Relaxed surfaces of Nb5Si3 (I4/mcm)

Miller indices refer to the conventional cell with roughly a = 10.0 Å, c = 5.1 Å. A slab's termination, or an adsorbate's site, needn't be the most stable one. Unless it was free, the lattice is the bulk crystal's, which may come from another functional.

A (110) slab (20 Nb and 12 Si atoms), relaxed in RPBE with the first 22 atoms held:
32
Lattice="5.1113 0 0 2.5557 7.1537 0 0 0 27.6229" pbc="T T F"
Si 2.556 1.275 6.26
Nb 3.847 3.577 6.282
Nb 6.375 3.577 6.282
Si 2.556 5.879 6.26
Nb 5.111 1.047 7.527
Nb 5.111 6.106 7.527
Si 5.111 3.577 8.556
Nb 2.556 2.145 8.77
Nb 2.556 5.008 8.77
Si 1.278 0 9.717
Si 3.833 0 9.717
Nb 5.111 2.112 10.741
Nb 5.111 5.041 10.741
Si 2.556 3.577 10.939
Nb 2.556 1.024 11.829
Nb 2.556 6.13 11.829
Si 5.111 1.223 13.294
Nb 1.278 3.577 13.294
Nb 3.833 3.577 13.294
Si 5.111 5.931 13.294
Nb 2.556 1.024 14.758
Nb 2.556 6.13 14.758
Si 2.556 3.577 15.656
Nb 5.111 2.143 15.921
Nb 5.111 5.011 15.921
Si 1.278 0 16.815
Si 3.833 0 16.815
Nb 2.556 2.081 17.847
Nb 2.556 5.072 17.847
Si 5.111 3.577 18.321
Nb 5.111 0.871 18.862
Nb 5.111 6.283 18.862

A (110) slab with CO added as an adsorbate (1 C, 20 Nb, 1 O and 12 Si atoms), relaxed in RPBE with the first 22 atoms held:
34
Lattice="5.1113 0 0 2.5557 7.1537 0 0 0 27.6229" pbc="T T F"
Si 2.556 1.275 6.26
Nb 3.847 3.577 6.282
Nb 6.375 3.577 6.282
Si 2.556 5.879 6.26
Nb 5.111 1.047 7.527
Nb 5.111 6.106 7.527
Si 5.111 3.577 8.556
Nb 2.556 2.145 8.77
Nb 2.556 5.008 8.77
Si 1.278 0 9.717
Si 3.833 0 9.717
Nb 5.111 2.112 10.741
Nb 5.111 5.041 10.741
Si 2.556 3.577 10.939
Nb 2.556 1.024 11.829
Nb 2.556 6.13 11.829
Si 5.111 1.223 13.294
Nb 1.278 3.577 13.294
Nb 3.833 3.577 13.294
Si 5.111 5.931 13.294
Nb 2.556 1.024 14.758
Nb 2.556 6.13 14.758
Si 2.549 3.593 15.651
Nb 5.104 2.13 15.875
Nb 5.131 5.018 15.923
Si 1.269 0.004 16.816
Si 3.836 0.006 16.806
Nb 2.58 2.114 17.806
Nb 2.582 5.055 17.895
Si 5.075 3.536 18.244
Nb 5.128 0.944 18.868
Nb 5.15 6.304 18.952
C 6.964 6.167 19.817
O 3.167 6.126 20.022

A (110) slab with CO added as an adsorbate (1 C, 20 Nb, 1 O and 12 Si atoms), relaxed in RPBE with the first 22 atoms held:
34
Lattice="5.1113 0 0 2.5557 7.1537 0 0 0 27.6229" pbc="T T F"
Si 2.556 1.275 6.26
Nb 3.847 3.577 6.282
Nb 6.375 3.577 6.282
Si 2.556 5.879 6.26
Nb 5.111 1.047 7.527
Nb 5.111 6.106 7.527
Si 5.111 3.577 8.556
Nb 2.556 2.145 8.77
Nb 2.556 5.008 8.77
Si 1.278 0 9.717
Si 3.833 0 9.717
Nb 5.111 2.112 10.741
Nb 5.111 5.041 10.741
Si 2.556 3.577 10.939
Nb 2.556 1.024 11.829
Nb 2.556 6.13 11.829
Si 5.111 1.223 13.294
Nb 1.278 3.577 13.294
Nb 3.833 3.577 13.294
Si 5.111 5.931 13.294
Nb 2.556 1.024 14.758
Nb 2.556 6.13 14.758
Si 2.556 3.572 15.651
Nb 5.111 2.133 15.852
Nb 5.111 5.011 15.935
Si 1.279 0.009 16.828
Si 3.832 0.009 16.828
Nb 2.556 2.108 17.833
Nb 2.556 5.081 17.988
Si 5.111 3.531 18.257
Nb 5.111 0.931 18.897
Nb 5.111 6.235 18.893
C 2.556 5.989 19.812
O 2.556 6.837 20.765
